Relaxed crystal structures

Y3Mg2Cu3Tl (Amm2), relaxed in r2SCAN:
{"group": "Amm2", "cell": {"a": 4.003, "b": 12.793, "c": 7.467}, "sites": [["Y", "2a", 0, 0, 0], ["Y", "4d", 0, 0.2052, 0.3761], ["Mg", "4e", 0.5, 0.1214, 0.7047], ["Cu", "2a", 0, 0, 0.5935], ["Cu", "4e", 0.5, 0.1691, 0.0787], ["Tl", "2b", 0.5, 0, 0.3365]]}

YCuAl2 (R-3m), relaxed in r2SCAN:
{"group": "R-3m", "cell": {"a": 5.444, "c": 25.112}, "sites": [["Y", "3a", 0, 0, 0], ["Y", "6c", 0, 0, 0.1423], ["Cu", "3b", 0, 0, 0.5], ["Cu", "6c", 0, 0, 0.3346], ["Al", "18h", 0.5007, 0.4993, 0.0803]]}

YCuAl (Cmcm), relaxed in r2SCAN:
{"group": "Cmcm", "cell": {"a": 5.448, "b": 9.365, "c": 8.641}, "sites": [["Y", "8f", 0, 0.3369, 0.0604], ["Al", "4a", 0, 0, 0], ["Al", "4c", 0, 0.8238, 0.25], ["Cu", "8g", 0.2515, 0.5843, 0.25]]}

YCuAl2 (Cm), relaxed in r2SCAN:
{"group": "Cm", "cell": {"a": 9.309, "b": 5.44, "c": 9.012, "beta": 109.83}, "sites": [["Y", "2a", 0, 0, 0], ["Y", "2a", 0.1426, 0, 0.4265], ["Y", "2a", 0.859, 0, 0.5729], ["Al", "2a", 0.502, 0, 0.4919], ["Cu", "2a", 0.3419, 0, 0.0056], ["Cu", "2a", 0.659, 0, 0.9965], ["Cu", "2a", 0.5832, 0, 0.2438], ["Al", "4b", 0.3239, 0.2543, 0.2318], ["Al", "2a", 0.4196, 0, 0.7623], ["Al", "4b", 0.6745, 0.253, 0.7677]]}

Y4Cu3Al5 (Amm2), relaxed in r2SCAN:
{"group": "Amm2", "cell": {"a": 8.678, "b": 5.498, "c": 9.468}, "sites": [["Y", "4c", 0.1823, 0, 0.333], ["Y", "4c", 0.3102, 0, 0.671], ["Cu", "4c", 0.2526, 0, 0.0048], ["Cu", "2a", 0, 0, 0.8312], ["Al", "4d", 0, 0.2522, 0.5781], ["Al", "2b", 0.5, 0, 0.1707], ["Al", "4e", 0.5, 0.2489, 0.4203]]}

Y4Cu3Al5 (P2/m), relaxed in r2SCAN:
{"group": "P2/m", "cell": {"a": 5.405, "b": 5.489, "c": 7.614, "beta": 89.16}, "sites": [["Y", "2m", 0.2512, 0, 0.6246], ["Y", "2n", 0.7504, 0.5, 0.126], ["Cu", "1a", 0, 0, 0], ["Cu", "1d", 0.5, 0, 0], ["Cu", "1f", 0, 0.5, 0.5], ["Al", "1h", 0.5, 0.5, 0.5], ["Al", "4o", 0.2459, 0.2455, 0.2416]]}

Y3Cu2BeAl3 (P-62m), relaxed in r2SCAN:
{"group": "P-62m", "cell": {"a": 7.1, "c": 3.866}, "sites": [["Y", "3f", 0.5876, 0, 0], ["Al", "3g", 0.2307, 0, 0.5], ["Be", "1a", 0, 0, 0], ["Cu", "2d", "1/3", "2/3", 0.5]]}

Y2ScCu3Al3 (Amm2), relaxed in r2SCAN:
{"group": "Amm2", "cell": {"a": 3.968, "b": 11.98, "c": 6.9}, "sites": [["Sc", "2a", 0, 0, 0], ["Y", "4d", 0, 0.2071, 0.3799], ["Al", "4e", 0.5, 0.1157, 0.7118], ["Al", "2b", 0.5, 0, 0.35], ["Cu", "2a", 0, 0, 0.5977], ["Cu", "4e", 0.5, 0.159, 0.086]]}

Y4Cu3Al5 (C2/m), relaxed in r2SCAN:
{"group": "C2/m", "cell": {"a": 9.259, "b": 5.489, "c": 9.393, "beta": 109.04}, "sites": [["Y", "4i", 0.6901, 0, 0.0573], ["Y", "4i", 0.8148, 0, 0.4346], ["Cu", "2a", 0, 0, 0], ["Cu", "4i", 0.2561, 0, 0.2497], ["Al", "2d", 0.5, 0, 0.5], ["Al", "8j", 1.0063, 0.2452, 0.2444]]}

YCuAl2 (Cmcm), relaxed in r2SCAN:
{"group": "Cmcm", "cell": {"a": 4.172, "b": 10.214, "c": 6.794}, "sites": [["Y", "4c", 0, 0.4328, 0.25], ["Cu", "4c", 0, 0.7133, 0.25], ["Al", "8f", 0, 0.1467, 0.0543]]}
